Relaxed structures from a DFT study of interstitial O at the perfect 60° dislocation in Si (Fd-3m)

They can include metastable forms and reference structures, such as a clean host or a free molecule. Learned potentials proposed many of the starting structures, and made any amorphous part.

The defect in the dipole's cell (OSi576), relaxed in r2SCAN:
577
Lattice="18.2425 -18.9558 -1.0481 21.6862 18.9558 0.6063 0 0 15.3992" pbc="T T T"
Si 23.81 -0.4 -0.182
Si 25.949 0.448 -0.191
Si 17.617 -2.761 -0.062
Si 19.827 -16.202 0.008
Si 22.111 -15.405 0.021
Si 20.038 -6.723 0.05
Si 22.247 -5.928 0.047
Si 15.47 -3.598 0.007
Si 22.076 -3.563 -0.036
Si 24.276 -2.741 -0.02
Si 15.514 -15.409 0.064
Si 15.647 -13.065 0.134
Si 22.27 -13.039 0.07
Si 24.541 -12.279 0.111
Si 17.85 -12.243 0.087
Si 17.888 -9.886 0.106
Si 24.578 -9.889 0.107
Si 20.097 -9.085 0.081
Si 13.495 -6.835 0.144
Si 26.799 -6.677 0.118
Si 15.636 -5.951 0.086
Si 28.78 -3.379 0.124
Si 11.298 -3.18 0.141
Si 13.536 -9.153 0.174
Si 26.829 -9.092 0.166
Si 29.037 -5.795 0.178
O 30.235 -2.606 0.229
Si 11.337 -9.883 0.341
Si 10.894 -0.932 0.33
Si 31.881 -2.533 0.352
Si 9.126 -6.143 0.481
Si 38.811 -0.423 0.511
Si 32.375 -0.225 0.452
Si 34.608 0.463 0.514
Si 6.912 -6.785 0.603
Si 9.143 -3.857 0.586
Si 34.989 2.781 0.729
Si 4.996 -2.747 0.754
Si 30.79 3.839 0.895
Si 33.022 6.767 0.879
Si 5.441 -0.411 0.967
Si 7.714 0.311 1.037
Si 1.158 0.412 0.972
Si 30.806 6.124 1.001
Si 8.403 2.621 1.132
Si 28.596 9.865 1.14
Si 29.059 0.888 1.15
Si 28.641 3.138 1.339
Si 10.843 3.292 1.341
Si 10.841 5.747 1.295
Si 26.438 6.812 1.336
Si 13.087 9.066 1.313
Si 26.398 9.131 1.307
Si 24.305 13.066 1.348
Si 17.676 5.913 1.433
Si 24.294 5.935 1.396
Si 13.094 6.639 1.359
Si 19.888 6.709 1.431
Si 19.837 9.072 1.4
Si 15.345 9.863 1.374
Si 22.048 9.876 1.376
Si 22.099 12.235 1.394
Si 15.397 12.257 1.372
Si 17.673 13.02 1.412
Si 24.465 15.417 1.417
Si 15.62 2.726 1.495
Si 22.306 2.748 1.543
Si 17.828 3.547 1.515
Si 24.456 3.583 1.477
Si 17.864 15.388 1.463
Si 20.142 16.188 1.475
Si 13.973 -0.457 1.675
Si 20.53 -0.413 1.728
Si 16.111 0.389 1.663
Si 22.706 0.406 1.735
Si 27.171 -0.294 1.754
Si 18.767 -15.398 1.947
Si 18.742 -3.569 1.881
Si 14.372 -2.808 1.926
Si 20.922 -2.761 1.871
Si 16.533 -16.232 1.971
Si 18.93 -13.039 2.002
Si 21.166 -12.241 1.997
Si 21.211 -9.874 2.006
Si 16.792 -9.098 2.037
Si 23.446 -9.088 2.023
Si 16.731 -6.745 2.012
Si 23.398 -6.71 1.987
Si 18.914 -5.929 1.968
Si 25.627 -5.895 2.025
Si 12.362 -3.909 2.046
Si 25.449 -3.515 1.964
Si 27.651 -2.628 2.036
Si 14.576 -12.26 2.068
Si 14.608 -9.925 2.096
Si 27.971 -9.918 2.109
Si 30.219 -6.609 2.129
Si 12.432 -6.191 2.122
Si 32.523 -5.875 2.24
Si 10.234 -9.165 2.304
Si 32.735 -3.491 2.32
Si 31.197 0.712 2.258
Si 10.227 -6.864 2.365
Si 35.054 -2.754 2.364
Si 35.537 -0.417 2.444
Si 8.126 -2.951 2.546
Si 37.799 0.385 2.461
Si 5.865 -5.965 2.551
Si 5.941 -3.638 2.647
Si 33.961 3.62 2.673
Si 10.847 -0.899 2.775
Si 31.755 2.94 2.761
Si 34.055 5.948 2.776
Si 2.2 -0.398 2.898
Si 4.486 0.405 2.936
Si 8.57 -0.67 2.957
Si 4.957 2.743 2.994
Si 29.714 6.826 2.976
Si 29.696 9.128 3.036
Si 7.303 3.465 3.06
Si 7.42 5.857 3.093
Si 27.551 6.041 3.241
Si 9.709 6.602 3.197
Si 11.962 9.911 3.218
Si 25.309 9.932 3.226
Si 12.149 2.626 3.322
Si 14.285 5.88 3.305
Si 16.52 6.693 3.345
Si 23.19 6.727 3.32
Si 16.483 9.072 3.309
Si 23.137 9.081 3.295
Si 18.722 9.859 3.326
Si 18.778 12.227 3.336
Si 25.346 12.258 3.258
Si 21.019 13.028 3.331
Si 25.554 2.797 3.42
Si 14.395 3.497 3.384
Si 21.172 3.558 3.448
Si 27.646 3.714 3.368
Si 21.006 5.917 3.363
Si 21.206 15.388 3.391
Si 23.446 16.219 3.372
Si 12.688 0.307 3.502
Si 18.99 2.749 3.462
Si 17.216 -0.423 3.631
Si 19.379 0.402 3.624
Si 23.916 -0.389 3.683
Si 26.085 0.489 3.684
Si 22.072 -3.558 3.826
Si 17.625 -2.766 3.797
Si 19.83 -16.196 3.862
Si 15.472 -15.43 3.902
Si 22.11 -15.394 3.872
Si 22.272 -13.029 3.92
Si 17.84 -12.252 3.936
Si 20.094 -9.087 3.93
Si 20.038 -6.723 3.898
Si 15.635 -5.957 3.942
Si 22.248 -5.925 3.899
Si 15.481 -3.602 3.852
Si 11.22 -3 3.854
Si 24.273 -2.741 3.858
Si 15.63 -13.076 3.973
Si 24.545 -12.267 3.959
Si 17.884 -9.892 3.955
Si 24.588 -9.875 3.956
Si 26.843 -9.075 4.014
Si 13.508 -6.873 4.049
Si 26.828 -6.651 3.968
Si 29.079 -5.761 4.027
Si 29.065 -3.315 3.962
Si 13.54 -9.183 4.054
Si 11.335 -9.904 4.198
Si 31.513 -2.632 4.175
Si 32.076 -0.299 4.203
Si 9.135 -6.098 4.318
Si 34.419 0.414 4.325
Si 6.922 -6.759 4.444
Si 9.136 -3.799 4.409
Si 38.827 -0.429 4.372
Si 5.021 -2.749 4.621
Si 34.929 2.739 4.562
Si 33.013 6.744 4.738
Si 1.149 0.418 4.82
Si 30.803 3.784 4.77
Si 5.542 -0.423 4.858
Si 30.8 6.083 4.863
Si 7.885 0.289 4.975
Si 8.436 2.626 4.993
Si 28.599 9.889 4.984
Si 10.847 5.751 5.15
Si 26.426 6.852 5.131
Si 26.394 9.163 5.127
Si 10.858 3.3 5.2
Si 24.295 5.942 5.24
Si 13.097 6.64 5.21
Si 13.087 9.066 5.163
Si 15.345 9.861 5.226
Si 22.049 9.876 5.228
Si 22.101 12.236 5.248
Si 15.391 12.253 5.222
Si 24.311 13.061 5.21
Si 15.609 2.727 5.342
Si 28.718 2.98 5.324
Si 24.446 3.588 5.332
Si 17.672 5.91 5.285
Si 19.886 6.706 5.285
Si 19.837 9.071 5.253
Si 17.67 13.017 5.262
Si 17.874 15.382 5.328
Si 24.481 15.416 5.282
Si 20.147 16.185 5.332
Si 22.298 2.754 5.387
Si 17.824 3.542 5.366
Si 13.84 -0.501 5.497
Si 16.005 0.378 5.498
Si 20.544 -0.412 5.559
Si 22.708 0.412 5.552
Si 18.743 -3.573 5.738
Si 20.92 -2.761 5.727
Si 27.244 -0.318 5.677
Si 16.51 -16.232 5.812
Si 18.754 -15.402 5.794
Si 21.165 -12.241 5.848
Si 23.408 -6.705 5.836
Si 18.92 -5.931 5.82
Si 12.288 -3.74 5.808
Si 25.531 -3.507 5.793
Si 14.371 -2.81 5.763
Si 18.924 -13.042 5.852
Si 14.592 -12.277 5.923
Si 21.213 -9.873 5.856
Si 16.796 -9.097 5.888
Si 23.451 -9.085 5.873
Si 16.739 -6.743 5.863
Si 12.383 -6.065 5.938
Si 25.642 -5.89 5.874
Si 27.784 -2.638 5.851
Si 14.625 -9.951 5.955
Si 27.972 -9.914 5.959
Si 30.224 -6.609 5.981
Si 10.237 -9.145 6.145
Si 32.515 -5.867 6.086
Si 32.637 -3.476 6.117
Si 10.218 -6.843 6.205
Si 34.992 -2.754 6.186
Si 35.471 -0.417 6.247
Si 31.375 0.654 6.22
Si 37.76 0.386 6.286
Si 5.883 -5.96 6.406
Si 8.19 -2.951 6.418
Si 29.094 0.879 6.404
Si 5.989 -3.63 6.51
Si 34 3.623 6.535
Si 31.814 2.936 6.634
Si 34.071 5.949 6.63
Si 2.182 -0.395 6.731
Si 4.448 0.417 6.747
Si 4.957 2.748 6.836
Si 29.706 6.847 6.815
Si 8.774 -0.727 6.914
Si 7.303 3.481 6.9
Si 7.42 5.868 6.938
Si 29.699 9.147 6.876
Si 9.708 6.608 7.045
Si 27.575 3.888 7.135
Si 27.502 6.171 7.059
Si 23.143 9.082 7.145
Si 11.961 9.911 7.068
Si 25.328 9.906 7.086
Si 25.365 12.243 7.114
Si 12.152 2.595 7.181
Si 14.391 3.486 7.237
Si 14.281 5.872 7.157
Si 21.014 5.915 7.214
Si 16.516 6.688 7.196
Si 23.199 6.729 7.17
Si 16.479 9.068 7.159
Si 18.718 9.857 7.176
Si 18.771 12.224 7.186
Si 21.013 13.024 7.181
Si 21.2 15.384 7.244
Si 23.433 16.223 7.217
Si 18.992 2.749 7.312
Si 25.56 2.793 7.256
Si 21.177 3.555 7.301
Si 17.214 -0.417 7.445
Si 12.751 0.281 7.426
Si 23.819 -0.401 7.517
Si 19.39 0.402 7.453
Si 25.96 0.442 7.507
Si 17.609 -2.761 7.639
Si 19.827 -16.2 7.708
Si 22.112 -15.402 7.721
Si 20.041 -6.723 7.75
Si 22.252 -5.925 7.748
Si 15.464 -3.598 7.707
Si 22.097 -3.56 7.665
Si 24.307 -2.738 7.684
Si 15.483 -15.433 7.765
Si 15.635 -13.082 7.833
Si 22.274 -13.033 7.77
Si 17.841 -12.251 7.787
Si 24.548 -12.269 7.81
Si 17.886 -9.892 7.805
Si 24.591 -9.874 7.807
Si 20.096 -9.086 7.781
Si 13.494 -6.835 7.844
Si 26.838 -6.646 7.82
Si 15.633 -5.951 7.786
Si 29.091 -3.301 7.838
Si 11.298 -3.18 7.841
Si 13.536 -9.152 7.873
Si 26.847 -9.072 7.866
Si 29.092 -5.754 7.884
Si 11.337 -9.882 8.041
Si 10.894 -0.932 8.031
Si 31.54 -2.632 8.05
Si 32.233 -0.323 8.143
Si 9.126 -6.142 8.181
Si 38.804 -0.425 8.21
Si 34.509 0.398 8.214
Si 6.912 -6.785 8.302
Si 9.144 -3.857 8.286
Si 34.95 2.733 8.427
Si 5.002 -2.748 8.453
Si 30.794 3.84 8.595
Si 33.022 6.768 8.578
Si 5.445 -0.412 8.666
Si 7.717 0.311 8.736
Si 1.154 0.412 8.671
Si 30.808 6.126 8.7
Si 8.405 2.621 8.832
Si 28.596 9.865 8.84
Si 29.048 0.911 8.851
Si 28.64 3.159 9.039
Si 10.843 3.292 9.041
Si 10.842 5.746 8.995
Si 26.438 6.812 9.038
Si 13.085 9.065 9.013
Si 26.398 9.131 9.008
Si 24.306 13.064 9.047
Si 17.676 5.912 9.132
Si 24.295 5.934 9.095
Si 13.094 6.638 9.059
Si 19.887 6.708 9.131
Si 19.837 9.071 9.1
Si 15.342 9.865 9.073
Si 22.049 9.874 9.075
Si 22.1 12.233 9.093
Si 15.388 12.261 9.07
Si 17.665 13.022 9.111
Si 24.474 15.415 9.115
Si 15.62 2.727 9.195
Si 22.307 2.748 9.241
Si 17.828 3.547 9.215
Si 24.457 3.582 9.175
Si 17.834 15.391 9.161
Si 20.124 16.188 9.173
Si 13.972 -0.456 9.374
Si 20.531 -0.412 9.424
Si 16.11 0.39 9.362
Si 22.708 0.406 9.432
Si 27.182 -0.292 9.457
Si 18.761 -15.399 9.644
Si 18.739 -3.57 9.574
Si 25.535 -3.497 9.642
Si 14.368 -2.807 9.627
Si 20.918 -2.761 9.559
Si 16.524 -16.237 9.667
Si 18.929 -13.039 9.701
Si 21.167 -12.238 9.695
Si 21.216 -9.871 9.705
Si 16.79 -9.099 9.735
Si 23.453 -9.081 9.721
Si 16.73 -6.746 9.71
Si 23.412 -6.701 9.683
Si 18.912 -5.93 9.665
Si 25.647 -5.882 9.72
Si 12.36 -3.909 9.746
Si 27.782 -2.606 9.702
Si 14.574 -12.263 9.766
Si 14.607 -9.927 9.794
Si 27.972 -9.919 9.81
Si 30.225 -6.615 9.835
Si 12.431 -6.191 9.822
Si 32.517 -5.877 9.946
Si 10.233 -9.164 10.004
Si 32.637 -3.489 9.99
Si 34.994 -2.759 10.049
Si 31.173 0.71 9.968
Si 10.227 -6.864 10.066
Si 35.509 -0.428 10.135
Si 8.128 -2.951 10.246
Si 37.779 0.382 10.152
Si 5.865 -5.965 10.251
Si 5.943 -3.639 10.347
Si 33.956 3.614 10.369
Si 10.848 -0.899 10.476
Si 31.752 2.936 10.461
Si 34.054 5.944 10.474
Si 2.203 -0.399 10.593
Si 4.489 0.405 10.633
Si 8.571 -0.67 10.657
Si 4.959 2.743 10.692
Si 29.714 6.826 10.675
Si 29.695 9.128 10.736
Si 7.303 3.466 10.758
Si 7.421 5.857 10.792
Si 27.551 6.04 10.944
Si 9.709 6.601 10.896
Si 11.961 9.906 10.92
Si 25.31 9.931 10.927
Si 12.149 2.626 11.022
Si 14.285 5.879 11.005
Si 16.52 6.693 11.044
Si 23.19 6.726 11.019
Si 16.482 9.072 11.006
Si 23.137 9.08 10.994
Si 18.722 9.859 11.023
Si 18.776 12.227 11.032
Si 25.346 12.257 10.958
Si 21.018 13.027 11.028
Si 25.555 2.796 11.118
Si 14.395 3.496 11.084
Si 21.173 3.558 11.147
Si 27.648 3.713 11.075
Si 21.006 5.916 11.063
Si 21.21 15.387 11.078
Si 23.45 16.218 11.064
Si 12.688 0.307 11.203
Si 18.99 2.749 11.161
Si 17.216 -0.423 11.329
Si 19.379 0.401 11.321
Si 23.915 -0.389 11.379
Si 26.084 0.488 11.384
Si 22.074 -3.559 11.501
Si 17.625 -2.767 11.492
Si 24.277 -2.743 11.514
Si 19.831 -16.196 11.555
Si 15.47 -15.431 11.6
Si 22.111 -15.394 11.568
Si 22.273 -13.029 11.618
Si 17.839 -12.253 11.634
Si 20.094 -9.088 11.627
Si 20.038 -6.723 11.594
Si 15.634 -5.957 11.641
Si 22.248 -5.925 11.591
Si 15.48 -3.602 11.55
Si 11.22 -3 11.556
Si 15.629 -13.077 11.671
Si 24.545 -12.266 11.657
Si 17.883 -9.893 11.653
Si 24.589 -9.875 11.655
Si 26.844 -9.075 11.714
Si 13.508 -6.874 11.748
Si 26.83 -6.651 11.668
Si 29.081 -5.761 11.73
Si 29.066 -3.314 11.695
Si 13.539 -9.185 11.752
Si 11.334 -9.906 11.896
Si 31.515 -2.632 11.908
Si 32.072 -0.298 11.911
Si 9.135 -6.098 12.018
Si 34.418 0.413 12.025
Si 6.922 -6.759 12.144
Si 9.136 -3.799 12.111
Si 38.828 -0.43 12.056
Si 5.021 -2.749 12.319
Si 34.927 2.738 12.261
Si 33.011 6.741 12.435
Si 1.151 0.418 12.511
Si 30.798 3.781 12.47
Si 5.543 -0.423 12.557
Si 30.797 6.08 12.562
Si 7.885 0.289 12.674
Si 8.436 2.626 12.692
Si 28.599 9.889 12.684
Si 10.848 5.75 12.849
Si 26.426 6.851 12.833
Si 26.395 9.162 12.828
Si 10.858 3.3 12.9
Si 24.295 5.941 12.939
Si 13.097 6.639 12.91
Si 13.088 9.065 12.864
Si 15.346 9.86 12.923
Si 22.049 9.876 12.926
Si 22.101 12.236 12.945
Si 15.394 12.252 12.922
Si 24.311 13.061 12.908
Si 15.61 2.726 13.042
Si 28.72 2.96 13.028
Si 24.445 3.587 13.029
Si 17.672 5.909 12.983
Si 19.886 6.706 12.984
Si 19.837 9.071 12.951
Si 17.672 13.016 12.96
Si 17.879 15.381 12.992
Si 24.481 15.416 12.978
Si 20.15 16.184 13.011
Si 22.298 2.754 13.085
Si 17.825 3.541 13.065
Si 13.841 -0.502 13.197
Si 16.006 0.378 13.197
Si 22.705 0.411 13.249
Si 20.542 -0.413 13.256
Si 18.746 -3.573 13.431
Si 20.925 -2.762 13.413
Si 27.228 -0.323 13.38
Si 16.52 -16.228 13.507
Si 18.76 -15.402 13.49
Si 18.925 -13.042 13.55
Si 21.164 -12.244 13.546
Si 23.393 -6.716 13.532
Si 18.921 -5.931 13.516
Si 12.29 -3.741 13.509
Si 25.452 -3.526 13.465
Si 14.374 -2.811 13.463
Si 27.662 -2.662 13.512
Si 14.593 -12.276 13.622
Si 21.208 -9.877 13.554
Si 16.796 -9.096 13.586
Si 23.444 -9.093 13.571
Si 16.739 -6.742 13.561
Si 12.384 -6.066 13.638
Si 25.621 -5.904 13.566
Si 14.625 -9.95 13.654
Si 27.973 -9.913 13.66
Si 30.224 -6.603 13.684
Si 10.237 -9.147 13.844
Si 32.529 -5.867 13.791
Si 32.747 -3.481 13.787
Si 10.219 -6.844 13.905
Si 35.065 -2.75 13.87
Si 35.503 -0.407 13.937
Si 31.387 0.652 13.932
Si 37.782 0.389 13.977
Si 5.882 -5.96 14.106
Si 8.188 -2.951 14.119
Si 29.1 0.852 14.107
Si 5.985 -3.629 14.211
Si 34.001 3.626 14.234
Si 31.812 2.939 14.334
Si 34.071 5.951 14.328
Si 2.179 -0.394 14.426
Si 4.447 0.417 14.445
Si 4.956 2.748 14.534
Si 29.705 6.845 14.515
Si 8.772 -0.727 14.615
Si 7.303 3.481 14.599
Si 7.419 5.867 14.637
Si 29.699 9.146 14.576
Si 9.709 6.609 14.745
Si 27.577 3.878 14.835
Si 27.503 6.162 14.759
Si 23.142 9.083 14.845
Si 11.964 9.915 14.769
Si 25.327 9.908 14.786
Si 25.363 12.245 14.814
Si 12.152 2.595 14.88
Si 14.392 3.486 14.937
Si 14.282 5.872 14.857
Si 21.013 5.915 14.913
Si 16.517 6.688 14.895
Si 23.198 6.729 14.869
Si 16.48 9.068 14.858
Si 18.719 9.857 14.875
Si 18.775 12.224 14.884
Si 21.014 13.025 14.879
Si 21.197 15.385 14.933
Si 23.431 16.224 14.911
Si 18.993 2.748 15.011
Si 25.556 2.796 14.956
Si 21.177 3.555 15.001
Si 17.215 -0.419 15.145
Si 12.752 0.28 15.125
Si 19.391 0.4 15.153
